Relaxed structures from a DFT study of Mn at the coherent interface of Cu(111) with two sheets of h-BN

They can include metastable forms and reference structures, such as a clean host or a free molecule. Learned potentials proposed many of the starting structures, and made any amorphous part.

A periodic cell (B24Cu83MnN24, net moment 4.2 μB), relaxed in r2SCAN+rVV10 with the first 36 atoms held:
132
Lattice="7.5523 4.3603 0 -7.5523 4.3603 0 -1.2587 0.7267 21.7757" pbc="T T T"
B -1.233 2.163 15.722
B 1.284 2.163 15.722
N -2.492 2.89 15.715
N 0.026 2.89 15.715
N 2.543 2.89 15.715
B -5.009 4.343 15.722
B -2.492 4.343 15.722
B 0.026 4.343 15.722
B 2.543 4.343 15.722
B 5.06 4.344 15.722
N -6.268 5.07 15.715
N -3.751 5.07 15.715
N -1.233 5.07 15.715
N 1.284 5.07 15.715
N 3.802 5.07 15.715
N 6.319 5.07 15.715
B -3.751 6.523 15.722
B -1.233 6.523 15.722
B 1.284 6.523 15.722
B 3.802 6.523 15.722
N -2.491 7.25 15.715
N 0.026 7.25 15.715
N 2.543 7.25 15.715
B 0.026 8.704 15.722
Cu -2.492 2.89 18.837
Cu 0.026 2.89 18.837
Cu 2.543 2.89 18.837
Cu -6.268 5.07 18.837
Cu -3.751 5.07 18.837
Cu -1.233 5.07 18.837
Cu 1.284 5.07 18.837
Cu 3.802 5.07 18.837
Cu 6.319 5.07 18.837
Cu -2.491 7.25 18.837
Cu 0.026 7.25 18.837
Cu 2.543 7.25 18.837
Cu -2.498 2.893 1.142
Cu 0.02 2.893 1.144
Cu 2.537 2.893 1.145
Cu -6.276 5.075 1.142
Cu -3.756 5.073 1.143
Cu -1.238 5.073 1.143
Cu 1.281 5.074 1.142
Cu 3.796 5.073 1.143
Cu 6.313 5.073 1.144
Cu -2.497 7.25 1.141
Cu 0.02 7.253 1.145
Cu 2.537 7.254 1.143
Cu -1.239 2.166 3.197
Cu 1.277 2.167 3.201
Cu -5.02 4.349 3.193
Cu -2.497 4.346 3.198
Cu 0.025 4.349 3.194
Cu 2.54 4.347 3.202
Cu 5.055 4.34 3.194
Cu -3.756 6.523 3.202
Cu -1.239 6.524 3.202
Cu 1.281 6.528 3.202
Cu 3.797 6.527 3.198
Cu 0.018 8.708 3.201
Cu -3.764 3.624 5.247
Cu -1.227 3.623 5.247
Cu 5.058 5.788 5.247
Cu 0.018 1.441 5.262
Cu 1.285 3.622 5.256
Cu 3.8 3.614 5.256
Cu -5.018 5.8 5.256
Cu -2.495 5.792 5.262
Cu 0.027 5.799 5.256
Cu 2.545 5.801 5.262
Cu -1.237 7.973 5.256
Cu 1.277 7.982 5.256
Cu 0.041 2.891 7.316
Cu 2.534 2.895 7.307
Cu -6.274 5.073 7.311
Cu -3.769 5.096 7.317
Cu -1.233 5.096 7.317
Cu 1.274 5.073 7.31
Cu 3.779 5.056 7.317
Cu 6.326 5.056 7.316
Cu -2.5 7.257 7.311
Cu 0.017 7.255 7.307
Cu 2.511 7.253 7.317
Mn -2.501 2.895 7.363
Cu 1.285 2.161 9.35
Cu -5.012 4.345 9.347
Cu 0.01 4.344 9.345
Cu 2.523 4.343 9.349
Cu 5.052 4.356 9.345
Cu -3.759 6.541 9.349
Cu -1.243 6.54 9.349
Cu 1.265 6.522 9.349
Cu 0.027 8.703 9.349
Cu -1.227 2.159 9.413
Cu -2.502 4.365 9.414
Cu 3.778 6.521 9.414
N -1.237 2.165 12.449
B -2.496 2.892 12.441
N -2.496 4.346 12.449
N 3.798 6.525 12.449
N 1.281 2.165 12.464
B 0.023 2.892 12.451
B 2.539 2.892 12.457
N -5.013 4.346 12.46
N 0.022 4.345 12.46
N 2.539 4.345 12.463
N 5.057 4.345 12.46
B -6.272 5.072 12.455
B -3.755 5.073 12.451
B -1.236 5.073 12.451
B 1.281 5.072 12.455
B 3.798 5.071 12.451
B 6.316 5.071 12.451
N -3.755 6.526 12.463
N -1.237 6.526 12.463
N 1.28 6.526 12.463
B -2.496 7.252 12.455
B 0.022 7.252 12.457
B 2.538 7.253 12.451
N 0.022 8.706 12.463
Cu -1.234 2.164 20.869
Cu 1.284 2.163 20.87
Cu -5.01 4.343 20.87
Cu -2.492 4.343 20.87
Cu 0.025 4.343 20.87
Cu 2.542 4.344 20.87
Cu 5.06 4.344 20.87
Cu -3.751 6.523 20.869
Cu -1.234 6.524 20.87
Cu 1.285 6.524 20.869
Cu 3.801 6.524 20.87
Cu 0.025 8.704 20.87

A periodic cell (B24Cu83MnN24, net moment 4.3 μB), relaxed in r2SCAN+rVV10 with the first 36 atoms held:
132
Lattice="7.5523 4.3603 0 -7.5523 4.3603 0 -1.2587 0.7267 21.7757" pbc="T T T"
B -1.233 2.163 15.722
B 1.284 2.163 15.722
N -2.492 2.89 15.715
N 0.026 2.89 15.715
N 2.543 2.89 15.715
B -5.009 4.343 15.722
B -2.492 4.343 15.722
B 0.026 4.343 15.722
B 2.543 4.343 15.722
B 5.06 4.344 15.722
N -6.268 5.07 15.715
N -3.751 5.07 15.715
N -1.233 5.07 15.715
N 1.284 5.07 15.715
N 3.802 5.07 15.715
N 6.319 5.07 15.715
B -3.751 6.523 15.722
B -1.233 6.523 15.722
B 1.284 6.523 15.722
B 3.802 6.523 15.722
N -2.491 7.25 15.715
N 0.026 7.25 15.715
N 2.543 7.25 15.715
B 0.026 8.704 15.722
Cu -2.492 2.89 18.837
Cu 0.026 2.89 18.837
Cu 2.543 2.89 18.837
Cu -6.268 5.07 18.837
Cu -3.751 5.07 18.837
Cu -1.233 5.07 18.837
Cu 1.284 5.07 18.837
Cu 3.802 5.07 18.837
Cu 6.319 5.07 18.837
Cu -2.491 7.25 18.837
Cu 0.026 7.25 18.837
Cu 2.543 7.25 18.837
Cu -2.498 2.893 1.141
Cu 0.02 2.893 1.14
Cu 2.537 2.894 1.141
Cu -6.273 5.073 1.141
Cu -3.757 5.073 1.141
Cu -1.24 5.073 1.14
Cu 1.278 5.075 1.14
Cu 3.796 5.075 1.14
Cu 6.314 5.073 1.14
Cu -2.499 7.253 1.14
Cu 0.019 7.254 1.141
Cu 2.537 7.255 1.142
Cu -3.757 2.168 3.196
Cu -1.238 2.166 3.193
Cu 1.28 2.165 3.196
Cu -5.015 4.347 3.2
Cu -2.499 4.346 3.196
Cu 0.02 4.347 3.192
Cu 2.537 4.348 3.193
Cu 5.055 4.347 3.192
Cu -3.758 6.526 3.196
Cu -1.24 6.526 3.193
Cu 1.279 6.529 3.196
Cu 0.022 8.706 3.196
Cu -1.239 3.619 5.244
Cu 1.28 3.618 5.245
Cu 3.797 3.618 5.244
Cu 0.022 5.8 5.244
Cu 5.055 5.8 5.244
Cu -1.236 7.98 5.245
Cu 0.023 1.438 5.251
Cu -6.27 3.62 5.257
Cu -3.756 3.62 5.257
Cu -5.013 5.797 5.257
Cu -2.498 5.798 5.251
Cu 2.539 5.802 5.251
Cu -5.019 2.903 7.321
Cu -2.503 2.897 7.294
Cu 0.011 2.897 7.289
Cu 2.534 2.893 7.294
Cu -6.271 5.072 7.321
Cu -3.767 5.072 7.321
Cu -1.238 5.08 7.289
Cu 1.277 5.071 7.289
Cu 3.791 5.07 7.289
Cu 6.306 5.079 7.289
Cu -2.496 7.256 7.289
Cu 0.018 7.257 7.294
Cu -1.241 2.168 9.332
Cu 1.259 2.2 9.328
Cu -2.467 4.347 9.327
Cu 0.016 4.349 9.329
Cu 5.05 4.349 9.329
Cu 2.533 4.351 9.332
Cu -1.245 6.528 9.332
Cu 1.255 6.501 9.328
Cu 3.811 6.501 9.327
Cu -3.746 6.561 9.328
Cu -0.019 8.707 9.328
Mn -5.019 4.349 9.593
N -5.014 4.346 12.38
B -6.281 5.077 12.448
B -3.748 5.078 12.447
B 2.538 7.245 12.448
N -1.239 2.166 12.489
N 1.279 2.167 12.486
B -2.496 2.893 12.476
B 0.019 2.894 12.483
B 2.538 2.894 12.477
N -2.496 4.347 12.485
N 0.021 4.346 12.496
N 2.538 4.346 12.49
N 5.055 4.346 12.496
B -1.237 5.074 12.484
B 1.279 5.072 12.484
B 3.797 5.071 12.484
B 6.312 5.074 12.484
N -3.755 6.527 12.486
N -1.238 6.527 12.49
N 1.279 6.526 12.486
N 3.797 6.526 12.485
B -2.496 7.254 12.484
B 0.02 7.253 12.477
N 0.02 8.707 12.486
Cu -1.233 2.163 20.869
Cu 1.284 2.164 20.869
Cu -5.01 4.344 20.869
Cu -2.492 4.343 20.868
Cu 0.025 4.344 20.869
Cu 2.542 4.344 20.868
Cu 5.06 4.343 20.869
Cu -3.752 6.524 20.869
Cu -1.234 6.524 20.868
Cu 1.284 6.524 20.869
Cu 3.802 6.524 20.869
Cu 0.025 8.704 20.869

A periodic cell (B24Cu84MnN24, net moment 4.1 μB), relaxed in r2SCAN+rVV10 with the first 36 atoms held:
133
Lattice="7.5523 4.3603 0 -7.5523 4.3603 0 -1.2587 0.7267 21.7757" pbc="T T T"
B -1.233 2.163 15.722
B 1.284 2.163 15.722
N -2.492 2.89 15.715
N 0.026 2.89 15.715
N 2.543 2.89 15.715
B -5.009 4.343 15.722
B -2.492 4.343 15.722
B 0.026 4.343 15.722
B 2.543 4.343 15.722
B 5.06 4.344 15.722
N -6.268 5.07 15.715
N -3.751 5.07 15.715
N -1.233 5.07 15.715
N 1.284 5.07 15.715
N 3.802 5.07 15.715
N 6.319 5.07 15.715
B -3.751 6.523 15.722
B -1.233 6.523 15.722
B 1.284 6.523 15.722
B 3.802 6.523 15.722
N -2.491 7.25 15.715
N 0.026 7.25 15.715
N 2.543 7.25 15.715
B 0.026 8.704 15.722
Cu -2.492 2.89 18.837
Cu 0.026 2.89 18.837
Cu 2.543 2.89 18.837
Cu -6.268 5.07 18.837
Cu -3.751 5.07 18.837
Cu -1.233 5.07 18.837
Cu 1.284 5.07 18.837
Cu 3.802 5.07 18.837
Cu 6.319 5.07 18.837
Cu -2.491 7.25 18.837
Cu 0.026 7.25 18.837
Cu 2.543 7.25 18.837
Cu -1.244 0.718 1.11
Cu -2.498 2.9 1.11
Cu 0.018 2.894 1.106
Cu 2.532 2.892 1.11
Cu -6.281 5.075 1.109
Cu -3.757 5.076 1.107
Cu -1.243 5.08 1.109
Cu 1.275 5.077 1.103
Cu 3.79 5.078 1.102
Cu -2.504 7.257 1.11
Cu 0.012 7.259 1.11
Cu 2.533 7.256 1.103
Cu -3.76 2.174 3.136
Cu -5.02 4.349 3.136
Cu 2.53 4.347 3.136
Cu 0.017 4.351 3.136
Cu 5.043 4.355 3.141
Cu 1.267 6.535 3.134
Cu -1.238 2.174 3.152
Cu 1.269 2.161 3.154
Cu -2.496 4.359 3.154
Cu -3.762 6.524 3.152
Cu -1.253 6.538 3.157
Cu 0.004 8.715 3.157
Cu 0.008 1.442 5.226
Cu -2.498 1.453 5.172
Cu -6.287 3.63 5.172
Cu -3.753 3.632 5.17
Cu -1.225 3.636 5.189
Cu 1.271 3.613 5.17
Cu 3.785 3.616 5.171
Cu -5.021 5.783 5.189
Cu -2.504 5.811 5.226
Cu 0.005 5.808 5.172
Cu 2.525 5.808 5.153
Cu -1.27 8 5.206
Cu -5.019 2.907 7.175
Cu -2.477 2.925 7.183
Cu 2.521 2.862 7.183
Cu 1.266 5.072 7.176
Cu 3.785 5.081 7.159
Cu -1.283 0.752 7.283
Cu 0.023 2.914 7.257
Cu -6.288 5.088 7.261
Cu -3.772 5.063 7.257
Cu -1.257 5.08 7.26
Cu -2.552 7.274 7.283
Mn -0.008 7.271 7.298
Cu -3.703 2.247 9.1
Cu 2.496 4.262 9.1
Cu -1.237 2.203 9.295
Cu 1.255 2.153 9.289
Cu -5.043 4.34 9.287
Cu -2.496 4.377 9.289
Cu 0.014 4.376 9.286
Cu 4.986 4.388 9.326
Cu -3.785 6.509 9.295
Cu 1.306 6.513 9.3
Cu -1.27 6.552 9.365
Cu -0.016 8.724 9.364
Cu 2.953 5.562 10.891
B -1.205 0.698 12.611
N -1.211 2.152 12.592
N 1.307 2.154 12.573
B -2.46 2.884 12.617
B 0.048 2.878 12.572
B 2.565 2.868 12.617
N -7.503 4.333 12.578
N -4.987 4.335 12.609
N -2.471 4.331 12.573
N 0.045 4.331 12.609
B -6.246 5.06 12.567
B -3.728 5.059 12.572
B -1.212 5.058 12.567
N -3.728 6.513 12.592
N -1.211 6.51 12.578
B -2.467 7.234 12.611
B 0.042 7.242 12.606
N -3.728 2.152 12.725
B -4.995 2.893 12.69
N 2.565 4.332 12.725
N 5.096 4.324 12.705
B 1.29 5.058 12.69
N 1.301 6.516 12.706
B 3.849 5.045 12.774
Cu 1.281 6.526 20.849
Cu -3.753 2.166 20.852
Cu -1.236 2.164 20.851
Cu 1.281 2.164 20.853
Cu -5.011 4.345 20.851
Cu -2.494 4.347 20.853
Cu 0.024 4.345 20.851
Cu 2.54 4.345 20.852
Cu 5.057 4.346 20.853
Cu -3.753 6.527 20.851
Cu -1.236 6.527 20.852
Cu 0.022 8.705 20.852

A periodic cell (B24Cu84MnN24, net moment 4.4 μB), relaxed in r2SCAN+rVV10 with the first 36 atoms held:
133
Lattice="7.5523 4.3603 0 -7.5523 4.3603 0 -1.2587 0.7267 21.7757" pbc="T T T"
B -1.233 2.163 15.722
B 1.284 2.163 15.722
N -2.492 2.89 15.715
N 0.026 2.89 15.715
N 2.543 2.89 15.715
B -5.009 4.343 15.722
B -2.492 4.343 15.722
B 0.026 4.343 15.722
B 2.543 4.343 15.722
B 5.06 4.344 15.722
N -6.268 5.07 15.715
N -3.751 5.07 15.715
N -1.233 5.07 15.715
N 1.284 5.07 15.715
N 3.802 5.07 15.715
N 6.319 5.07 15.715
B -3.751 6.523 15.722
B -1.233 6.523 15.722
B 1.284 6.523 15.722
B 3.802 6.523 15.722
N -2.491 7.25 15.715
N 0.026 7.25 15.715
N 2.543 7.25 15.715
B 0.026 8.704 15.722
Cu -2.492 2.89 18.837
Cu 0.026 2.89 18.837
Cu 2.543 2.89 18.837
Cu -6.268 5.07 18.837
Cu -3.751 5.07 18.837
Cu -1.233 5.07 18.837
Cu 1.284 5.07 18.837
Cu 3.802 5.07 18.837
Cu 6.319 5.07 18.837
Cu -2.491 7.25 18.837
Cu 0.026 7.25 18.837
Cu 2.543 7.25 18.837
Cu -2.513 2.904 1.106
Cu 0.002 2.901 1.105
Cu 2.522 2.899 1.104
Cu -6.29 5.081 1.1
Cu -3.769 5.085 1.105
Cu -1.252 5.083 1.104
Cu 1.262 5.079 1.105
Cu 3.779 5.081 1.106
Cu 6.295 5.084 1.106
Cu -2.513 7.265 1.105
Cu 0.005 7.263 1.1
Cu 2.523 7.262 1.101
Cu 1.252 2.173 3.136
Cu -5.035 4.361 3.13
Cu -2.514 4.365 3.141
Cu -0.005 4.353 3.144
Cu 2.513 4.351 3.141
Cu -3.774 6.545 3.144
Cu -1.258 6.546 3.136
Cu 1.256 6.537 3.13
Cu 3.773 6.54 3.14
Cu -0.008 8.723 3.133
Cu -1.269 2.182 3.151
Cu 5.026 4.364 3.151
Cu 1.246 7.999 5.146
Cu -0.024 1.456 5.176
Cu -3.777 3.643 5.162
Cu -1.271 3.638 5.202
Cu 1.247 3.611 5.177
Cu 3.764 3.638 5.202
Cu -5.038 5.818 5.164
Cu -2.506 5.831 5.178
Cu -0.007 5.811 5.164
Cu 2.507 5.806 5.162
Cu 5.014 5.823 5.203
Cu -1.275 8.01 5.176
Cu -2.559 2.927 7.245
Cu -0.034 2.896 7.234
Cu 2.504 2.9 7.234
Cu 1.236 5.046 7.17
Cu -6.33 5.102 7.175
Cu -3.754 5.123 7.17
Cu -1.262 5.098 7.234
Cu 3.736 5.11 7.245
Cu 6.263 5.102 7.246
Cu -2.528 7.298 7.234
Cu -0.033 7.287 7.175
Cu 2.491 7.28 7.151
Cu -4.986 4.472 9.087
Cu 1.184 6.438 9.087
Cu -1.318 2.209 9.284
Cu 1.241 2.227 9.262
Cu -0.045 4.339 9.273
Cu -2.539 4.38 9.277
Cu 2.487 4.365 9.277
Cu 4.978 4.393 9.284
Cu -1.31 6.528 9.262
Cu -3.782 6.586 9.273
Cu 3.705 6.579 9.28
Mn 0.006 8.715 9.41
Cu 1.975 7.578 10.869
N -1.167 2.127 12.605
N 1.35 2.126 12.606
B -2.42 2.852 12.645
B 0.091 2.853 12.575
B 2.609 2.852 12.579
N -2.426 4.305 12.612
N 0.092 4.307 12.58
N 2.609 4.305 12.612
N 5.125 4.304 12.605
B -3.675 5.038 12.631
B -1.167 5.032 12.579
B 1.35 5.02 12.631
B 3.87 5.026 12.645
B 6.376 5.037 12.62
N -3.686 6.484 12.58
N -1.169 6.485 12.606
B -2.427 7.212 12.575
N -4.943 4.304 12.734
B -6.209 5.044 12.677
N 1.351 6.485 12.734
B 0.077 7.212 12.677
N 0.085 8.669 12.673
N 3.881 6.477 12.753
B 2.633 7.198 12.821
Cu -1.242 2.168 20.849
Cu 1.277 2.168 20.849
Cu 5.052 4.349 20.849
Cu -1.241 6.528 20.849
Cu 0.017 8.708 20.848
Cu -5.017 4.349 20.85
Cu -2.5 4.348 20.85
Cu 0.017 4.347 20.851
Cu 2.534 4.348 20.85
Cu -3.758 6.529 20.85
Cu 1.276 6.527 20.85
Cu 3.793 6.529 20.851

A periodic cell (B24Cu84MnN24, net moment 4.2 μB), relaxed in r2SCAN+rVV10 with the first 36 atoms held:
133
Lattice="7.5523 4.3603 0 -7.5523 4.3603 0 -1.2587 0.7267 21.7757" pbc="T T T"
B -1.233 2.163 15.722
B 1.284 2.163 15.722
N -2.492 2.89 15.715
N 0.026 2.89 15.715
N 2.543 2.89 15.715
B -5.009 4.343 15.722
B -2.492 4.343 15.722
B 0.026 4.343 15.722
B 2.543 4.343 15.722
B 5.06 4.344 15.722
N -6.268 5.07 15.715
N -3.751 5.07 15.715
N -1.233 5.07 15.715
N 1.284 5.07 15.715
N 3.802 5.07 15.715
N 6.319 5.07 15.715
B -3.751 6.523 15.722
B -1.233 6.523 15.722
B 1.284 6.523 15.722
B 3.802 6.523 15.722
N -2.491 7.25 15.715
N 0.026 7.25 15.715
N 2.543 7.25 15.715
B 0.026 8.704 15.722
Cu -2.492 2.89 18.837
Cu 0.026 2.89 18.837
Cu 2.543 2.89 18.837
Cu -6.268 5.07 18.837
Cu -3.751 5.07 18.837
Cu -1.233 5.07 18.837
Cu 1.284 5.07 18.837
Cu 3.802 5.07 18.837
Cu 6.319 5.07 18.837
Cu -2.491 7.25 18.837
Cu 0.026 7.25 18.837
Cu 2.543 7.25 18.837
Cu -1.234 0.716 1.102
Cu -2.496 2.892 1.104
Cu 0.021 2.896 1.104
Cu 2.538 2.894 1.096
Cu -6.272 5.073 1.104
Cu -3.756 5.068 1.102
Cu -1.241 5.074 1.104
Cu 1.274 5.076 1.102
Cu 3.796 5.073 1.096
Cu -2.499 7.255 1.096
Cu 0.019 7.256 1.104
Cu 2.536 7.252 1.104
Cu -1.229 2.172 3.144
Cu 1.285 2.17 3.131
Cu -5.014 4.336 3.144
Cu -2.497 4.337 3.144
Cu -7.523 4.352 3.144
Cu 0.012 4.352 3.144
Cu 2.533 4.35 3.123
Cu 5.061 4.351 3.124
Cu -3.756 6.52 3.124
Cu -1.244 6.531 3.131
Cu 1.27 6.532 3.144
Cu 3.797 6.52 3.131
Cu 3.798 3.62 5.126
Cu -2.481 1.443 5.16
Cu 0.05 1.455 5.179
Cu -3.754 3.587 5.179
Cu -1.236 3.62 5.212
Cu 1.271 3.63 5.159
Cu -5.009 5.786 5.159
Cu -2.499 5.786 5.16
Cu -0.006 5.816 5.179
Cu 2.526 5.803 5.159
Cu -1.227 7.99 5.16
Cu 1.281 7.979 5.212
Cu 2.532 2.894 7.137
Cu 3.793 5.079 7.137
Cu -2.498 7.254 7.137
Cu -1.193 0.744 7.167
Cu -3.759 5.019 7.166
Cu 1.227 5.104 7.165
Cu -2.496 2.87 7.251
Cu 0.038 2.912 7.251
Cu -6.252 5.085 7.251
Cu -1.267 5.086 7.251
Cu 2.53 7.229 7.251
Cu -0.004 7.273 7.251
Cu 2.455 4.395 9.083
Cu 5.129 4.394 9.082
Cu -3.76 6.438 9.081
Cu -1.211 2.178 9.279
Cu 1.318 2.195 9.296
Cu -5.011 4.318 9.279
Cu -2.509 4.317 9.279
Cu -7.512 4.372 9.279
Cu -0.008 4.372 9.278
Cu 1.243 6.539 9.278
Cu 3.792 6.48 9.296
Cu -1.286 6.555 9.294
Mn 3.793 3.62 10.863
B -1.228 0.716 12.629
N -1.24 2.163 12.605
B -2.495 2.894 12.61
B 0.016 2.891 12.61
N -5.015 4.345 12.605
N -2.497 4.345 12.604
N 0.021 4.342 12.604
B -6.275 5.066 12.61
B -3.756 5.058 12.629
B -1.237 5.067 12.609
B 1.268 5.077 12.629
N 1.28 6.523 12.604
B 0.024 7.251 12.609
B 2.535 7.254 12.61
N 0.019 8.703 12.604
N -3.756 2.172 12.683
N 1.271 2.159 12.683
N 2.54 4.342 12.74
N 5.052 4.342 12.74
N -3.756 6.527 12.739
N -1.232 6.52 12.682
B 2.512 2.875 12.788
B 3.796 5.1 12.788
B -2.472 7.236 12.787
Cu -1.232 2.164 20.849
Cu 1.284 2.163 20.849
Cu -5.01 4.342 20.849
Cu -2.492 4.344 20.85
Cu 0.024 4.345 20.849
Cu 2.542 4.344 20.845
Cu 5.06 4.345 20.849
Cu -3.752 6.523 20.849
Cu -1.235 6.525 20.849
Cu 1.283 6.524 20.849
Cu 3.802 6.524 20.849
Cu 0.025 8.704 20.85

A slab (B24Cu83MnN24, net moment 4.2 μB), relaxed in r2SCAN+rVV10 with the first 36 atoms held:
132
Lattice="7.5523 4.3603 0 -7.5523 4.3603 0 0 0 31.69" pbc="T T F"
B -1.234 2.165 9.799
B 1.283 2.165 9.799
N -2.493 2.891 9.792
N 0.024 2.891 9.792
N 2.542 2.891 9.792
B -5.011 4.345 9.799
B -2.493 4.345 9.799
B 0.024 4.345 9.799
B 2.542 4.345 9.799
B 5.059 4.345 9.799
N -6.269 5.071 9.792
N -3.752 5.072 9.792
N -1.234 5.072 9.792
N 1.283 5.072 9.792
N 3.801 5.072 9.792
N 6.318 5.072 9.792
B -3.752 6.525 9.799
B -1.234 6.525 9.799
B 1.283 6.525 9.799
B 3.801 6.525 9.799
N -2.493 7.251 9.792
N 0.024 7.252 9.792
N 2.542 7.252 9.792
B 0.024 8.705 9.799
Cu -2.493 2.891 12.914
Cu 0.024 2.891 12.914
Cu 2.542 2.891 12.914
Cu -6.269 5.071 12.914
Cu -3.752 5.072 12.914
Cu -1.234 5.072 12.914
Cu 1.283 5.072 12.914
Cu 3.801 5.072 12.914
Cu 6.318 5.072 12.914
Cu -2.493 7.251 12.914
Cu 0.024 7.252 12.914
Cu 2.542 7.252 12.914
N -1.235 2.165 6.495
N 1.283 2.165 6.496
B -2.493 2.891 6.498
B 0.024 2.892 6.498
B 2.541 2.891 6.498
N -5.011 4.345 6.496
N -2.493 4.345 6.496
N 0.024 4.345 6.495
N 2.542 4.345 6.496
N 5.059 4.345 6.496
B -6.27 5.072 6.498
B -3.752 5.072 6.498
B -1.235 5.072 6.498
B 1.283 5.072 6.498
B 3.8 5.072 6.498
B 6.318 5.072 6.498
N -3.752 6.525 6.496
N -1.235 6.525 6.496
N 1.283 6.525 6.496
N 3.8 6.525 6.496
B -2.493 7.252 6.498
B 0.024 7.252 6.498
B 2.541 7.252 6.498
N 0.024 8.705 6.495
Cu -1.235 2.166 14.948
Cu 1.283 2.165 14.949
Cu -5.011 4.345 14.949
Cu -2.493 4.345 14.948
Cu 0.024 4.345 14.949
Cu 2.542 4.345 14.949
Cu 5.06 4.345 14.949
Cu -3.752 6.524 14.948
Cu -1.234 6.525 14.949
Cu 1.284 6.526 14.948
Cu 3.8 6.525 14.949
Cu 0.025 8.705 14.949
Cu -2.488 1.441 16.999
Cu 0.027 1.443 16.998
Cu -6.264 3.622 17
Cu -3.747 3.621 16.998
Cu -1.229 3.622 16.999
Cu 1.288 3.621 17
Cu 3.806 3.619 16.997
Cu -5.006 5.802 16.999
Cu -2.488 5.801 16.999
Cu 0.032 5.803 16.998
Cu 2.547 5.802 16.999
Cu -1.229 7.982 17.001
Cu -1.232 0.716 19.059
Cu -5.006 2.895 19.054
Cu -2.489 2.895 19.055
Cu 0.026 2.896 19.059
Cu 2.546 2.892 19.059
Cu -6.27 5.078 19.051
Cu -3.747 5.074 19.055
Cu -1.224 5.078 19.051
Cu 1.29 5.076 19.059
Cu 3.805 5.068 19.051
Cu -2.488 7.251 19.059
Cu 0.031 7.257 19.059
Cu -1.236 2.17 21.122
Cu 1.281 2.169 21.115
Cu 2.547 4.341 21.115
Cu 5.061 4.342 21.115
Cu -7.529 4.352 21.116
Cu -5.017 4.353 21.106
Cu -2.479 4.354 21.106
Cu 0.033 4.352 21.115
Cu -3.748 6.522 21.122
Cu -1.225 6.53 21.116
Cu 1.291 6.53 21.122
Cu 3.804 6.516 21.105
Cu 0.035 1.442 23.174
Cu 2.54 1.466 23.179
Mn -3.744 3.623 23.222
Cu -1.2 3.622 23.179
Cu 1.292 3.624 23.17
Cu 3.809 3.626 23.174
Cu -2.473 5.826 23.179
Cu 0.031 5.802 23.174
Cu 2.535 5.783 23.178
Cu 5.082 5.784 23.178
Cu -1.226 7.984 23.17
Cu 1.266 7.98 23.179
Cu -1.216 0.711 25.219
Cu 0.043 2.89 25.219
Cu 2.551 2.908 25.219
Cu -6.254 5.072 25.216
Cu -1.233 5.073 25.217
Cu 1.28 5.071 25.22
Cu 3.809 5.085 25.215
Cu 0.022 7.25 25.22
Cu -2.486 7.269 25.219
Cu -2.47 2.889 25.277
Cu -3.743 5.094 25.277
Cu 2.535 7.248 25.278
